Relaxed structures: Fm-3m KF(100) on P-3m1 La2O2S(01-11)

9 cells of KF(100) on 4 of La2O2S(01-11), with [01-3] along [2-1-10]; the film is strained by +4.4% and −4.0% in the plane and +0.1% along its normal. The learned potential PET-MAD placed the film on the substrate, for up to three pairs of terminations. DFT then relaxed up to 6 Å on each side of the interface, with the rest of the substrate held and the rest of the film rigid, and the same atoms of each slab alone.

The interface (63 F, 63 K, 48 La, 48 O and 24 S atoms), relaxed in r2SCAN+rVV10:
246
Lattice="8.0848 0 0 4.0424 15.5305 0 0 0 50.4" pbc="T T F"
O 4.039 3.503 7.569
O 8.082 3.503 7.569
O 6.061 11.268 7.569
O 10.103 11.268 7.569
La 2.016 2.421 8.103
La 6.058 2.421 8.103
La 4.037 10.186 8.103
La 8.079 10.186 8.103
S 4.04 0.064 8.153
S 8.082 0.064 8.153
S 6.061 7.83 8.153
S 10.104 7.83 8.153
La 4.04 5.593 8.519
La 8.082 5.593 8.519
La 6.061 13.358 8.519
La 10.104 13.358 8.519
O 2.02 4.558 9.27
O 6.063 4.558 9.27
O 4.042 12.323 9.27
O 8.084 12.323 9.27
O 2.019 1.907 10.441
O 6.062 1.907 10.441
O 4.041 9.672 10.441
O 8.083 9.672 10.441
La 4.04 0.809 11.172
La 8.082 0.809 11.172
La 6.061 8.575 11.172
La 10.103 8.575 11.172
S 4.04 6.313 11.381
S 8.082 6.313 11.381
S 6.061 14.078 11.381
S 10.103 14.078 11.381
La 2.02 4.046 11.569
La 6.062 4.046 11.569
La 4.041 11.811 11.569
La 8.084 11.811 11.569
O 4.042 2.962 12.28
O 8.085 2.962 12.28
O 6.064 10.727 12.28
O 10.106 10.727 12.28
O 4.042 0.321 13.561
O 8.085 0.321 13.561
O 6.064 8.086 13.561
O 10.106 8.086 13.561
La 4.042 6.994 14.316
La 8.085 6.994 14.316
La 6.064 14.759 14.316
La 10.106 14.759 14.316
S 2.021 4.735 14.483
S 6.064 4.735 14.483
S 4.042 12.5 14.483
S 8.085 12.5 14.483
La 4.042 2.476 14.649
La 8.085 2.476 14.649
La 6.064 10.241 14.649
La 10.106 10.241 14.649
O 2.021 1.384 15.405
O 6.064 1.384 15.405
O 4.042 9.149 15.405
O 8.085 9.149 15.405
O 4.042 6.508 16.685
O 8.085 6.508 16.685
O 6.064 14.273 16.685
O 10.106 14.273 16.685
La 2.021 5.415 17.441
La 6.064 5.415 17.441
La 4.042 13.181 17.441
La 8.085 13.181 17.441
S 4.042 3.157 17.608
S 8.085 3.157 17.608
S 6.064 10.922 17.608
S 10.106 10.922 17.608
La 2.021 0.898 17.774
La 6.064 0.898 17.774
La 4.042 8.663 17.774
La 8.085 8.663 17.774
O 2.021 7.571 18.53
O 6.064 7.571 18.53
O 4.042 15.336 18.53
O 8.085 15.336 18.53
O 2.003 4.939 19.82
O 6.057 4.932 19.816
O 4.054 12.728 19.802
O 8.099 12.724 19.799
La 6.076 11.649 20.502
La 10.126 11.638 20.495
La 4.023 3.837 20.572
La 8.071 3.83 20.595
S 4.053 9.353 20.674
S 8.096 9.352 20.664
S 2.011 1.595 20.774
S 6.052 1.59 20.764
La 2.004 7.075 20.91
La 6.059 7.077 20.891
La 8.093 14.869 20.943
La 4.054 14.876 20.959
O 4.026 6.03 21.649
O 8.069 6.001 21.673
O 6.078 13.779 21.663
O 10.122 13.755 21.671
O 6.098 11.084 22.78
O 10.176 11.066 22.782
O 3.961 3.34 22.899
O 8.035 3.318 22.964
La 4.12 10.05 23.488
La 8.122 9.991 23.466
La 5.979 2.267 23.73
La 2.017 2.396 23.762
S 6.074 7.853 23.878
S 0.007 0.011 24.045
La 7.951 5.476 24.048
La 3.982 5.597 24.006
S 10.126 7.922 24.013
La 10.144 13.116 23.994
La 6.145 13.206 24.031
S 8.102 15.499 23.976
O 1.942 4.635 24.533
O 8.143 12.01 24.475
O 5.929 4.431 24.555
O 4.1 12.081 24.578
F 5.754 1.91 26.256
F 2.471 2.649 26.291
F 6.747 13.488 26.562
F 4.075 6.453 26.695
K 2.885 9.815 26.848
K 10.068 15.045 26.829
K 2.746 0.354 26.925
K 8.078 2.631 26.921
F 7.517 5.282 26.865
K 9.689 6.491 26.904
K 6.268 7.807 26.947
F 10.11 12.441 26.891
K 4.736 4.055 26.952
K 7.796 11.274 27.016
F 5.349 10.287 27.118
K 4.482 12.855 27.145
F 8.649 8.842 27.172
F 0.293 0.044 27.4
K 7.051 5.244 29.528
F 2.795 0.903 29.619
F 7.691 2.669 29.602
K 2.086 3.464 29.605
F 4.552 4.293 29.597
F 9.532 6.042 29.605
K 3.864 6.919 29.565
F 3.083 9.525 29.557
K 10.454 12.145 29.627
K 7.337 13.801 29.584
F 9.801 14.746 29.567
K 5.249 1.759 29.653
F 6.279 7.753 29.661
K 8.717 8.681 29.68
K 5.565 10.338 29.651
F 8.021 11.29 29.69
F 4.871 12.94 29.724
K 0.242 0.036 29.776
F 0.232 0.029 32.276
K 2.702 0.892 32.276
F 5.172 1.755 32.276
K 7.643 2.618 32.276
F 2.028 3.48 32.276
K 4.499 4.343 32.276
F 6.969 5.206 32.276
K 9.439 6.069 32.276
F 3.825 6.932 32.276
K 6.295 7.795 32.276
F 8.765 8.657 32.276
K 3.151 9.52 32.276
F 5.621 10.383 32.276
K 8.092 11.246 32.276
F 10.562 12.108 32.276
K 4.948 12.971 32.276
F 7.418 13.834 32.276
K 9.888 14.697 32.276
K 0.232 0.029 34.917
F 2.702 0.892 34.917
K 5.172 1.755 34.917
F 7.643 2.618 34.917
K 2.028 3.48 34.917
F 4.499 4.343 34.917
K 6.969 5.206 34.917
F 9.439 6.069 34.917
K 3.825 6.932 34.917
F 6.295 7.795 34.917
K 8.765 8.657 34.917
F 3.151 9.52 34.917
K 5.621 10.383 34.917
F 8.092 11.246 34.917
K 10.562 12.108 34.917
F 4.948 12.971 34.917
K 7.418 13.834 34.917
F 9.888 14.697 34.917
F 0.232 0.029 37.557
K 2.702 0.892 37.557
F 5.172 1.755 37.557
K 7.643 2.618 37.557
F 2.028 3.48 37.557
K 4.499 4.343 37.557
F 6.969 5.206 37.557
K 9.439 6.069 37.557
F 3.825 6.932 37.557
K 6.295 7.795 37.557
F 8.765 8.657 37.557
K 3.151 9.52 37.557
F 5.621 10.383 37.557
K 8.092 11.246 37.557
F 10.562 12.108 37.557
K 4.948 12.971 37.557
F 7.418 13.834 37.557
K 9.888 14.697 37.557
K 0.24 0.037 40.2
F 2.704 0.895 40.212
K 5.181 1.762 40.2
F 7.645 2.621 40.212
K 2.037 3.488 40.2
F 4.5 4.346 40.212
K 6.978 5.214 40.2
F 9.441 6.072 40.212
K 3.833 6.939 40.2
F 6.297 7.798 40.212
K 8.774 8.665 40.2
F 3.153 9.523 40.212
K 5.63 10.391 40.2
F 8.094 11.249 40.212
K 10.571 12.116 40.2
F 4.95 12.974 40.212
K 7.427 13.842 40.2
F 9.89 14.7 40.212
F 0.229 0.027 42.818
K 2.7 0.892 42.842
F 5.17 1.753 42.818
K 7.641 2.618 42.842
F 2.026 3.478 42.818
K 4.497 4.343 42.842
F 6.967 5.204 42.818
K 9.438 6.069 42.842
F 3.822 6.93 42.818
K 6.294 7.795 42.842
F 8.763 8.655 42.818
K 3.15 9.52 42.842
F 5.619 10.381 42.818
K 8.09 11.246 42.842
F 10.56 12.107 42.818
K 4.946 12.972 42.842
F 7.416 13.832 42.818
K 9.887 14.697 42.842

The strained slab of Fm-3m KF(100) alone (63 F and 63 K atoms), relaxed in r2SCAN+rVV10:
126
Lattice="8.0848 0 0 4.0424 15.5305 0 0 0 30.24" pbc="T T F"
F 0.229 0.049 7.215
K 2.7 0.912 7.194
F 5.17 1.774 7.215
K 7.64 2.638 7.194
F 2.026 3.5 7.215
K 4.496 4.363 7.194
F 6.966 5.226 7.215
K 9.437 6.089 7.194
F 3.822 6.951 7.215
K 6.293 7.814 7.194
F 8.763 8.677 7.215
K 3.149 9.54 7.194
F 5.619 10.402 7.215
K 8.089 11.266 7.194
F 10.559 12.128 7.215
K 4.945 12.991 7.194
F 7.415 13.854 7.215
K 9.886 14.717 7.194
K 0.23 0.049 9.84
F 2.7 0.912 9.831
K 5.171 1.775 9.84
F 7.64 2.638 9.831
K 2.026 3.5 9.84
F 4.496 4.363 9.831
K 6.967 5.226 9.84
F 9.437 6.089 9.831
K 3.823 6.952 9.84
F 6.293 7.814 9.831
K 8.764 8.677 9.84
F 3.149 9.54 9.831
K 5.62 10.403 9.84
F 8.089 11.266 9.831
K 10.56 12.129 9.84
F 4.945 12.991 9.831
K 7.416 13.854 9.84
F 9.886 14.717 9.831
F 0.23 0.049 12.48
K 2.701 0.912 12.48
F 5.171 1.774 12.48
K 7.641 2.637 12.48
F 2.027 3.5 12.48
K 4.497 4.363 12.48
F 6.968 5.226 12.48
K 9.438 6.089 12.48
F 3.824 6.951 12.48
K 6.294 7.814 12.48
F 8.764 8.677 12.48
K 3.15 9.54 12.48
F 5.62 10.403 12.48
K 8.09 11.265 12.48
F 10.561 12.128 12.48
K 4.946 12.991 12.48
F 7.417 13.854 12.48
K 9.887 14.717 12.48
K 0.23 0.049 15.121
F 2.701 0.912 15.121
K 5.171 1.774 15.121
F 7.641 2.637 15.121
K 2.027 3.5 15.121
F 4.497 4.363 15.121
K 6.968 5.226 15.121
F 9.438 6.089 15.121
K 3.824 6.951 15.121
F 6.294 7.814 15.121
K 8.764 8.677 15.121
F 3.15 9.54 15.121
K 5.62 10.403 15.121
F 8.09 11.265 15.121
K 10.561 12.128 15.121
F 4.946 12.991 15.121
K 7.417 13.854 15.121
F 9.887 14.717 15.121
F 0.23 0.049 17.761
K 2.701 0.912 17.761
F 5.171 1.774 17.761
K 7.641 2.637 17.761
F 2.027 3.5 17.761
K 4.497 4.363 17.761
F 6.968 5.226 17.761
K 9.438 6.089 17.761
F 3.824 6.951 17.761
K 6.294 7.814 17.761
F 8.764 8.677 17.761
K 3.15 9.54 17.761
F 5.62 10.403 17.761
K 8.09 11.265 17.761
F 10.561 12.128 17.761
K 4.946 12.991 17.761
F 7.417 13.854 17.761
K 9.887 14.717 17.761
K 0.239 0.057 20.404
F 2.703 0.915 20.416
K 5.18 1.782 20.404
F 7.643 2.64 20.416
K 2.035 3.508 20.404
F 4.499 4.366 20.416
K 6.976 5.233 20.404
F 9.44 6.092 20.416
K 3.832 6.959 20.404
F 6.296 7.817 20.416
K 8.773 8.685 20.404
F 3.152 9.543 20.416
K 5.629 10.41 20.404
F 8.092 11.268 20.416
K 10.57 12.136 20.404
F 4.948 12.994 20.416
K 7.425 13.861 20.404
F 9.889 14.72 20.416
F 0.228 0.047 23.022
K 2.699 0.912 23.046
F 5.169 1.773 23.022
K 7.64 2.638 23.046
F 2.025 3.498 23.022
K 4.496 4.363 23.046
F 6.965 5.224 23.022
K 9.437 6.089 23.046
F 3.821 6.949 23.022
K 6.292 7.814 23.046
F 8.762 8.675 23.022
K 3.148 9.54 23.046
F 5.618 10.401 23.022
K 8.089 11.266 23.046
F 10.559 12.126 23.022
K 4.945 12.991 23.046
F 7.415 13.852 23.022
K 9.886 14.717 23.046
